Relaxed structures from a DFT study of interstitial Zr in ZrSi (Cmcm)

They can include metastable forms and reference structures, such as a clean host or a free molecule. Learned potentials proposed many of the starting structures, and made any amorphous part.

A periodic cell (Si48Zr49), relaxed in r2SCAN:
97
Lattice="-7.5379 9.9448 0 7.5379 9.9448 0 7.5379 0 -11.2805" pbc="T T T"
Zr 5.66 3.531 -10.355
Si 13.281 10.773 -10.433
Si 3.77 5.694 -10.332
Si 7.556 5.765 -10.313
Zr 3.867 8.402 -10.282
Zr 7.56 8.495 -10.318
Zr 11.328 8.525 -10.346
Si 5.7 10.705 -10.295
Si 9.426 10.717 -10.329
Zr 5.676 13.474 -10.309
Zr 9.419 13.46 -10.332
Si 3.818 15.731 -10.32
Si 7.539 15.695 -10.323
Zr 7.57 18.455 -10.313
Zr 2.038 13.6 -10.178
Si 2.269 10.465 -10.064
Si 3.782 4.159 -8.452
Si 9.444 9.181 -8.454
Zr 11.332 11.375 -8.473
Si 5.656 19.149 -8.466
Si 7.539 4.182 -8.447
Zr 1.892 6.35 -8.437
Zr 5.664 6.39 -8.443
Zr 9.443 6.435 -8.442
Si 5.688 9.156 -8.424
Zr 0.042 11.353 -8.399
Zr 7.56 11.381 -8.426
Si 7.543 14.134 -8.44
Si 3.848 14.184 -8.395
Zr 5.676 16.387 -8.438
Si 1.898 9.023 -8.348
Zr 3.883 11.42 -8.339
Zr 1.886 3.508 -6.567
Zr 5.655 3.508 -6.566
Si 3.771 5.7 -6.567
Si 7.546 5.725 -6.576
Zr 3.771 8.442 -6.567
Zr -0.032 8.476 -6.559
Zr 7.574 8.476 -6.575
Si -1.901 10.716 -6.57
Si 1.877 10.679 -6.586
Si 9.443 10.716 -6.564
Zr 1.879 13.46 -6.585
Si 3.771 15.726 -6.567
Si 7.533 15.67 -6.558
Zr 3.771 18.46 -6.567
Si 5.664 10.679 -6.546
Zr 5.662 13.461 -6.548
Si 5.644 9.022 -4.787
Zr 3.66 11.421 -4.793
Zr 3.747 1.43 -4.661
Si 0.003 4.182 -4.687
Si 3.76 4.159 -4.681
Zr 5.649 6.349 -4.696
Zr 1.878 6.39 -4.691
Si -1.902 9.181 -4.679
Si 1.854 9.157 -4.709
Si 9.423 9.204 -4.667
Zr -0.019 11.382 -4.707
Zr 7.5 11.353 -4.736
Si -0.001 14.134 -4.693
Si 3.692 14.185 -4.739
Zr 1.864 16.387 -4.695
Zr 5.636 16.38 -4.691
Si 5.272 10.46 -3.069
Zr 5.503 13.605 -2.956
Zr 3.674 8.401 -2.851
Zr 1.881 3.532 -2.778
Si 3.771 5.693 -2.802
Si -0.015 5.766 -2.82
Zr -3.787 8.525 -2.787
Zr -0.019 8.495 -2.816
Zr 7.51 8.51 -2.819
Si -1.885 10.717 -2.804
Si 1.842 10.706 -2.838
Zr -1.877 13.46 -2.801
Zr 1.865 13.474 -2.824
Si 0.002 15.696 -2.811
Si 3.723 15.732 -2.814
Si 1.798 0.829 -2.7
Zr 6.815 11.66 -1.739
Si 5.586 9.162 -0.995
Zr 3.694 11.376 -0.969
Si 0.002 4.254 -0.926
Zr -1.885 6.417 -0.93
Zr 1.889 6.416 -0.923
Si -5.583 9.162 -0.857
Si -1.863 9.169 -0.913
Si 1.867 9.169 -0.94
Zr -3.691 11.375 -0.885
Zr 0.002 11.39 -0.927
Si -3.744 14.136 -0.904
Si 0.002 14.146 -0.927
Si 3.748 14.137 -0.949
Zr -1.875 16.368 -0.939
Zr 1.878 16.368 -0.914
Zr 0.722 1.71 -0.118

A periodic cell (Si48Zr49), relaxed in r2SCAN:
97
Lattice="-7.5379 9.9448 0 7.5379 9.9448 0 7.5379 0 -11.2805" pbc="T T T"
Zr 7.047 2.055 -10.916
Si 1.826 10.752 -10.384
Zr 9.525 3.576 -10.348
Si 3.669 5.839 -10.31
Si 7.519 5.812 -10.315
Zr 3.746 8.547 -10.33
Zr 7.526 8.536 -10.32
Zr 11.264 8.453 -10.319
Si 5.646 10.743 -10.33
Si 9.402 10.739 -10.316
Zr 5.662 13.487 -10.334
Zr 9.384 13.503 -10.316
Si 3.784 15.672 -10.332
Si 7.52 15.737 -10.328
Zr 7.513 18.533 -10.328
Zr 5.376 3.786 -10.164
Si 12.853 10.514 -10.134
Si 7.531 4.164 -8.485
Si 5.639 9.191 -8.454
Zr 3.76 11.4 -8.452
Si 3.624 4.272 -8.363
Zr 5.621 6.44 -8.436
Zr 9.413 6.411 -8.447
Zr 1.83 6.471 -8.421
Si 1.882 9.221 -8.444
Si 9.413 9.176 -8.446
Zr 7.522 11.404 -8.441
Zr 11.21 11.438 -8.355
Si 3.784 14.144 -8.436
Si 7.522 14.167 -8.44
Zr 5.643 16.34 -8.434
Si 5.626 19.031 -8.355
Zr -0.008 11.368 -8.268
Zr 5.623 3.55 -6.572
Si 7.528 5.74 -6.588
Zr 0.016 8.499 -6.551
Zr 3.758 8.52 -6.564
Zr 7.52 8.495 -6.583
Si -1.909 10.705 -6.557
Si 5.634 10.725 -6.583
Si 9.403 10.705 -6.566
Zr 1.885 13.481 -6.568
Zr 5.649 13.47 -6.557
Si 3.766 15.673 -6.561
Zr 3.762 18.416 -6.563
Zr 1.839 3.529 -6.531
Si 3.733 5.788 -6.543
Si 1.92 10.719 -6.54
Si 7.522 15.685 -6.544
Zr 3.847 1.477 -4.77
Si 9.442 9.109 -4.756
Si -0.021 4.192 -4.665
Si 3.776 4.226 -4.701
Zr 1.87 6.431 -4.673
Zr 5.649 6.427 -4.701
Si -1.867 9.169 -4.695
Si 1.895 9.18 -4.669
Si 5.643 9.177 -4.709
Zr 0.008 11.39 -4.692
Zr 3.76 11.395 -4.689
Zr 7.551 11.374 -4.737
Si -0.005 14.145 -4.704
Si 3.776 14.129 -4.675
Zr 1.882 16.333 -4.702
Zr 5.647 16.355 -4.679
Si 2.17 0.711 -3.031
Zr 1.945 3.546 -2.879
Zr 7.56 8.483 -2.869
Si 5.602 10.717 -2.862
Si -0.01 5.76 -2.809
Si 3.774 5.763 -2.814
Zr -3.708 8.459 -2.847
Zr 0.007 8.507 -2.801
Zr 3.779 8.52 -2.795
Si -1.863 10.718 -2.821
Si 1.883 10.732 -2.797
Zr -1.876 13.48 -2.83
Zr 1.868 13.477 -2.81
Zr 5.656 13.46 -2.76
Si -0.012 15.688 -2.824
Si 3.761 15.674 -2.808
Zr 0.334 1.26 -1.567
Si 3.8 4.206 -0.959
Si -5.576 9.139 -0.996
Zr -3.735 11.391 -0.96
Zr 1.854 16.374 -0.952
Si 0.011 4.295 -0.93
Zr -1.908 6.444 -0.911
Zr 1.877 6.418 -0.923
Si -1.879 9.19 -0.93
Si 1.883 9.194 -0.917
Si 5.69 9.264 -0.929
Zr -0.006 11.412 -0.926
Zr 3.746 11.429 -0.902
Si -0.016 14.171 -0.93
Si 3.714 14.183 -0.926
Zr -1.888 16.401 -0.939

A periodic cell (Si48Zr49), relaxed in r2SCAN:
97
Lattice="-7.5379 9.9448 0 7.5379 9.9448 0 7.5379 0 -11.2805" pbc="T T T"
Zr 5.382 3.78 -10.51
Si 12.864 10.509 -10.538
Si 3.676 5.833 -10.364
Si 7.527 5.806 -10.358
Zr 11.272 8.448 -10.354
Zr 7.534 8.53 -10.354
Si 9.41 10.733 -10.357
Zr 9.392 13.498 -10.357
Zr 9.535 3.572 -10.326
Zr 3.755 8.542 -10.344
Si 1.835 10.746 -10.291
Si 5.654 10.737 -10.344
Zr 5.67 13.482 -10.34
Si 3.792 15.667 -10.342
Si 7.528 15.731 -10.345
Zr 7.52 18.528 -10.346
Zr 7.06 2.055 -9.763
Si 3.722 4.233 -8.467
Si 7.557 4.291 -8.462
Zr 5.638 6.438 -8.482
Zr 9.423 6.413 -8.47
Si 5.667 9.184 -8.464
Si 9.429 9.188 -8.476
Zr 7.54 11.406 -8.468
Zr 11.293 11.423 -8.491
Si 7.53 14.166 -8.463
Zr 5.658 16.395 -8.454
Si 5.697 19.202 -8.464
Zr 1.862 6.424 -8.441
Si 1.97 9.134 -8.398
Zr 3.811 11.385 -8.434
Si 3.809 14.146 -8.434
Zr 0.339 11.198 -7.83
Zr 1.876 3.526 -6.583
Zr 5.664 3.51 -6.634
Si 3.769 5.724 -6.585
Si 7.536 5.755 -6.584
Zr 7.553 8.502 -6.592
Si 5.682 10.713 -6.573
Si 9.429 10.726 -6.596
Zr 5.67 13.474 -6.563
Si 3.782 15.702 -6.579
Si 7.534 15.682 -6.569
Zr 3.787 18.459 -6.598
Zr 0.03 8.478 -6.525
Zr 3.837 8.454 -6.546
Si -1.928 10.711 -6.532
Zr 1.952 13.484 -6.515
Si 2.176 10.651 -6.363
Zr 3.769 1.445 -4.704
Si 0.003 4.194 -4.689
Si 3.784 4.179 -4.718
Zr 1.89 6.383 -4.691
Zr 5.655 6.405 -4.715
Si -1.887 9.172 -4.684
Si 5.678 9.164 -4.699
Si 9.441 9.175 -4.724
Zr 0.021 11.369 -4.656
Zr 7.554 11.384 -4.701
Si -0.013 14.131 -4.728
Si 3.784 14.165 -4.692
Zr 1.878 16.37 -4.721
Zr 5.657 16.367 -4.692
Si 1.912 9.104 -4.638
Zr 3.854 11.416 -4.624
Si 1.928 0.769 -2.854
Zr 1.847 13.469 -2.863
Si 3.741 15.727 -2.851
Zr 1.894 3.53 -2.825
Si -0.002 5.734 -2.805
Si 3.774 5.723 -2.832
Zr -3.772 8.514 -2.829
Zr -0.01 8.49 -2.81
Zr 3.77 8.466 -2.831
Zr 7.562 8.493 -2.842
Si -1.895 10.72 -2.811
Si 1.874 10.699 -2.827
Si 5.637 10.699 -2.837
Zr -1.88 13.465 -2.836
Zr 5.631 13.49 -2.821
Si -0.008 15.68 -2.849
Zr 0.001 1.417 -1.127
Si 3.793 4.194 -0.958
Zr -1.908 6.434 -0.957
Si 5.634 9.082 -1.037
Zr -0.007 11.399 -0.952
Zr 3.681 11.432 -1.038
Si -0.008 14.162 -0.953
Si 3.631 14.211 -1.031
Zr -1.887 16.335 -0.959
Zr 1.838 16.41 -0.972
Si 0.001 4.158 -0.908
Zr 1.883 6.405 -0.946
Si -5.648 9.215 -0.949
Si -1.89 9.185 -0.939
Si 1.883 9.171 -0.947
Zr -3.769 11.394 -0.941

A periodic cell (Si48Zr49), relaxed in r2SCAN:
97
Lattice="-7.5379 9.9448 0 7.5379 9.9448 0 7.5379 0 -11.2805" pbc="T T T"
Zr 9.418 3.547 -10.376
Zr 5.647 3.586 -10.377
Si 11.291 5.748 -10.375
Si 7.534 5.774 -10.378
Zr 3.768 8.523 -10.364
Zr 7.521 8.529 -10.367
Zr 11.22 8.497 -10.445
Si 1.886 10.742 -10.384
Si 9.396 10.749 -10.369
Si 13.163 10.81 -10.43
Zr 9.419 13.508 -10.353
Zr 7.516 18.489 -10.412
Si 3.753 5.79 -10.35
Si 5.634 10.739 -10.343
Zr 5.659 13.488 -10.347
Si 7.55 15.727 -10.34
Si 5.358 19.208 -8.706
Zr 5.584 16.373 -8.554
Si 3.768 4.245 -8.483
Si 7.541 4.231 -8.498
Zr 5.661 6.442 -8.484
Zr 9.405 6.439 -8.504
Si 1.927 9.201 -8.537
Si 5.646 9.187 -8.471
Si 9.392 9.2 -8.495
Zr -0.031 11.435 -8.543
Zr 3.749 11.399 -8.469
Zr 7.521 11.411 -8.476
Zr 11.237 11.46 -8.522
Si 3.754 14.155 -8.488
Si 7.539 14.159 -8.483
Zr 1.872 6.459 -8.434
Zr -0.343 8.714 -7.242
Si -1.971 10.779 -6.671
Zr 1.899 3.53 -6.586
Zr 5.674 3.544 -6.627
Si 3.814 5.736 -6.6
Si 7.545 5.747 -6.604
Zr 3.783 8.49 -6.577
Zr 7.535 8.507 -6.6
Si 1.838 10.653 -6.603
Si 5.646 10.725 -6.592
Si 9.408 10.729 -6.604
Zr 1.879 13.463 -6.613
Zr 5.652 13.501 -6.598
Si 7.518 15.623 -6.605
Si 3.729 15.712 -6.633
Zr 3.726 18.473 -6.634
Zr 0.482 7.919 -5.312
Si -1.835 9.166 -4.778
Zr 3.783 1.426 -4.724
Si 3.86 4.135 -4.704
Si 0.01 4.162 -4.709
Zr 5.682 6.415 -4.711
Si 5.665 9.179 -4.71
Si 9.421 9.176 -4.724
Zr 0.016 11.33 -4.722
Zr 7.54 11.383 -4.714
Zr 3.803 11.466 -4.713
Si 0.009 14.127 -4.722
Si 3.745 14.191 -4.726
Zr 5.542 16.342 -4.742
Zr 1.867 16.377 -4.728
Zr 2.152 6.187 -4.558
Si 2.214 9.404 -4.527
Si -0.003 5.809 -2.878
Si 1.889 0.783 -2.848
Zr 1.908 3.534 -2.83
Si 3.905 5.702 -2.757
Zr -3.769 8.519 -2.846
Zr 7.544 8.515 -2.835
Si -1.891 10.697 -2.838
Si 5.654 10.742 -2.84
Zr -1.839 13.448 -2.815
Zr 1.886 13.524 -2.828
Zr 5.654 13.508 -2.841
Si 0.007 15.696 -2.835
Si 3.745 15.72 -2.83
Zr 3.857 8.48 -2.748
Zr -0.002 8.55 -2.663
Si 1.903 10.833 -2.749
Zr 0.009 1.478 -0.977
Si 0.001 4.234 -0.981
Zr -1.895 6.438 -0.962
Zr 1.906 6.423 -0.966
Si -5.643 9.193 -0.977
Si 1.899 9.214 -0.951
Si 5.663 9.214 -0.96
Zr -3.767 11.399 -0.958
Zr 3.767 11.447 -0.957
Si 3.763 14.19 -0.955
Zr 1.88 16.393 -0.951
Si 3.796 4.186 -0.937
Si -1.928 9.199 -0.934
Zr -0.025 11.42 -0.945
Si 0.007 14.178 -0.938
Zr -1.848 16.389 -0.925

A periodic cell (Si48Zr49), relaxed in r2SCAN:
97
Lattice="-7.5379 9.9448 0 7.5379 9.9448 0 7.5379 0 -11.2805" pbc="T T T"
Si 2.272 10.471 -10.609
Zr 9.578 3.665 -10.496
Si 7.558 5.773 -10.36
Zr 3.869 8.41 -10.392
Zr 7.562 8.503 -10.356
Si 5.702 10.714 -10.378
Zr 5.678 13.482 -10.365
Si 3.82 15.74 -10.354
Si 7.541 15.704 -10.351
Zr 7.571 18.463 -10.36
Zr 5.662 3.54 -10.318
Si 3.772 5.702 -10.342
Zr 11.33 8.534 -10.327
Si 9.428 10.726 -10.345
Zr 9.421 13.469 -10.341
Si 13.283 10.782 -10.241
Zr 0.725 11.665 -9.277
Si 7.541 4.262 -8.466
Zr 1.88 6.432 -8.48
Zr 5.654 6.425 -8.463
Zr 9.429 6.425 -8.47
Si 1.957 9.171 -8.536
Si 5.676 9.177 -8.48
Si 9.407 9.177 -8.453
Zr 3.849 11.384 -8.509
Zr 7.541 11.398 -8.467
Si 3.796 14.145 -8.489
Si 7.541 14.154 -8.467
Zr 5.665 16.377 -8.454
Si 3.75 4.2 -8.444
Zr 11.234 11.384 -8.425
Si 5.588 19.115 -8.397
Zr -0.719 11.665 -7.656
Si 1.8 10.782 -6.693
Zr 1.868 3.538 -6.569
Si 3.725 5.795 -6.58
Si 7.525 5.774 -6.573
Zr -0.027 8.519 -6.574
Zr 3.753 8.533 -6.606
Zr 7.521 8.504 -6.577
Si 5.655 10.726 -6.589
Si 9.382 10.714 -6.555
Zr 1.883 13.485 -6.615
Zr 5.663 13.469 -6.592
Si 3.773 15.647 -6.592
Si 7.542 15.704 -6.583
Zr 3.677 18.355 -6.542
Zr 5.505 3.667 -6.438
Si -2.264 10.471 -6.324
Si 0.001 4.197 -4.7
Si 3.695 4.248 -4.655
Zr 5.638 6.444 -4.702
Zr 1.866 6.45 -4.698
Si 1.887 9.213 -4.726
Si 5.638 9.189 -4.714
Si 9.393 9.165 -4.684
Zr -0.036 11.361 -4.658
Zr 3.749 11.383 -4.732
Zr 7.521 11.39 -4.686
Si 0.004 14.135 -4.707
Si 3.762 14.112 -4.712
Zr 1.88 16.343 -4.703
Zr 5.651 16.303 -4.697
Zr 3.662 1.484 -4.6
Si -1.892 9.031 -4.607
Si 1.879 0.743 -2.807
Zr 1.881 3.524 -2.808
Si 0.01 5.734 -2.818
Si 3.772 5.79 -2.827
Zr -3.765 8.451 -2.826
Zr 0.038 8.484 -2.818
Zr 3.773 8.523 -2.827
Zr 7.508 8.484 -2.835
Si -1.872 10.687 -2.846
Si 1.907 10.725 -2.83
Si 5.638 10.725 -2.824
Zr -1.874 13.469 -2.845
Zr 1.888 13.461 -2.826
Zr 5.657 13.461 -2.827
Si -0.003 15.679 -2.836
Si 3.773 15.653 -2.826
Zr -3.654 11.429 -1.054
Zr 0.043 1.416 -0.995
Si 3.85 4.248 -0.999
Zr -1.872 6.398 -0.95
Zr 1.907 6.443 -0.951
Si -5.639 9.031 -1.046
Si -1.848 9.165 -0.969
Zr 0.024 11.39 -0.967
Si 0.007 14.142 -0.953
Zr 1.894 16.303 -0.956
Zr -1.86 16.395 -0.955
Si 0.003 4.19 -0.947
Si 1.908 9.189 -0.939
Si 5.657 9.213 -0.927
Zr 3.796 11.383 -0.921
Si 3.784 14.112 -0.941
